Relaxed structures: I4/mmm Mn2Au(110) on Fm-3m Ni(111)

1 cell of Mn2Au(110) on 4 of Ni(111), with [1-11] along [10-1]; the film is strained by +4.9% and +0.5% in the plane and −3.0% along its normal. The learned potential PET-MAD placed the film on the substrate, for up to three pairs of terminations. DFT then relaxed up to 6 Å on each side of the interface, with the rest of the substrate held and the rest of the film rigid, and the same atoms of each slab alone.

The interface (5 Au, 10 Mn and 24 Ni atoms), relaxed in r2SCAN+rVV10:
39
Lattice="4.9059 0 0 -2.4529 4.2486 0 0 0 34.56" pbc="T T F"
Ni 1.226 0.708 6.684
Ni 3.679 0.708 6.684
Ni 0 2.832 6.684
Ni 2.453 2.832 6.684
Ni 0 1.416 8.686
Ni 2.453 1.416 8.686
Ni -1.227 3.541 8.686
Ni 1.226 3.541 8.686
Ni 0 0 10.689
Ni 2.453 0 10.689
Ni -1.227 2.124 10.689
Ni 1.226 2.124 10.689
Ni 1.226 0.714 12.694
Ni 3.671 0.713 12.694
Ni -0.005 2.835 12.68
Ni 2.448 2.831 12.694
Ni -0.003 1.431 14.675
Ni 2.45 1.419 14.733
Ni -1.218 3.536 14.671
Ni 1.211 3.535 14.676
Ni 4.901 0.001 16.567
Ni 2.446 0.011 16.729
Ni 1.223 2.126 16.736
Ni 3.671 2.128 16.73
Mn -0.015 0.034 18.92
Mn 2.434 1.445 18.851
Au -0.018 2.861 18.936
Au 3.663 0.743 21.211
Mn 1.227 2.149 21.222
Mn -1.233 3.57 21.242
Mn 0.012 0.018 23.553
Mn 2.435 1.452 23.553
Au -0.003 2.859 23.553
Au 3.677 0.735 25.821
Mn 1.239 2.143 25.821
Mn -1.244 3.576 25.821
Mn 0.012 0.018 28.089
Mn 2.435 1.452 28.089
Au -0.003 2.859 28.089

The strained slab of I4/mmm Mn2Au(110) alone (5 Au and 10 Mn atoms), relaxed in r2SCAN+rVV10:
15
Lattice="4.9059 0 0 -2.4529 4.2486 0 0 0 22.4" pbc="T T F"
Mn 0.038 0.002 6.58
Mn 2.477 1.426 6.58
Au 0.031 2.838 6.608
Au 3.711 0.715 8.89
Mn 1.266 2.126 8.882
Mn -1.204 3.552 8.882
Mn 2.47 1.432 11.2
Au 0.032 2.84 11.2
Mn -2.406 4.247 11.2
Au 3.711 0.715 13.468
Mn 1.273 2.123 13.468
Mn -1.21 3.556 13.468
Mn 2.47 1.432 15.736
Au 0.032 2.84 15.736
Mn -2.406 4.247 15.736
